Relaxed crystal structures

MnIr2 (Cmcm), relaxed in r2SCAN:
{"group": "Cmcm", "cell": {"a": 2.739, "b": 13.873, "c": 4.362}, "sites": [["Mn", "4c", 0, 0.1085, 0.25], ["Ir", "4c", 0, 0.445, 0.25], ["Ir", "4c", 0, 0.7743, 0.25]]}
